Relaxed crystal structures

Pb3Bi (P-6m2), relaxed in r2SCAN:
{"group": "P-6m2", "cell": {"a": 3.497, "c": 11.746}, "sites": [["Bi", "1a", 0, 0, 0], ["Pb", "1b", 0, 0, 0.5], ["Pb", "2h", "1/3", "2/3", 0.251]]}

Zr10Pb3Bi3 (P-62m), relaxed in r2SCAN:
{"group": "P-62m", "cell": {"a": 8.656, "c": 5.852}, "sites": [["Zr", "3f", 0.2591, 0, 0], ["Pb", "3f", 0.6172, 0, 0], ["Zr", "3g", 0.7598, 0, 0.5], ["Bi", "3g", 0.3934, 0, 0.5], ["Zr", "4h", "1/3", "2/3", 0.247]]}

Zr6PbBi (F4132), relaxed in r2SCAN:
{"group": "F4_132", "cell": {"a": 11.372}, "sites": [["Pb", "8a", 0, 0, 0], ["Bi", "8b", 0.5, 0.5, 0.5], ["Zr", "48g", 0.125, -0.0033, 0.2533]]}

Ti6PbBi (F4132), relaxed in r2SCAN:
{"group": "F4_132", "cell": {"a": 10.632}, "sites": [["Pb", "8a", 0, 0, 0], ["Bi", "8b", 0.5, 0.5, 0.5], ["Ti", "48g", 0.125, 0.001, 0.249]]}

Zr6PbBi (P-4m2), relaxed in r2SCAN:
{"group": "P-4m2", "cell": {"a": 5.683, "c": 11.383}, "sites": [["Pb", "2g", 0, 0.5, 0.8746], ["Bi", "2g", 0, 0.5, 0.3756], ["Zr", "1a", 0, 0, 0], ["Zr", "1d", 0, 0, 0.5], ["Zr", "2e", 0, 0, 0.246], ["Zr", "4k", 0.2508, 0.5, 0.1251], ["Zr", "4k", 0.2483, 0.5, 0.6251]]}

Zr6PbBi (C2), relaxed in r2SCAN:
{"group": "I2", "cell": {"a": 11.474, "b": 5.835, "c": 11.545, "beta": 90.11}, "sites": [["Pb", "4c", 0.034, 0.4807, 0.2888], ["Bi", "4c", 0.7109, 0.5302, 0.035], ["Zr", "4c", 0.1049, 0.2042, 0.0823], ["Zr", "4c", 0.9192, 0.8064, 0.1053], ["Zr", "4c", 0.0267, 0.9843, 0.3528], ["Zr", "4c", 0.644, 0.0273, 0.0258], ["Zr", "4c", 0.215, 0.7717, 0.1839], ["Zr", "4c", 0.8145, 0.2347, 0.2157]]}
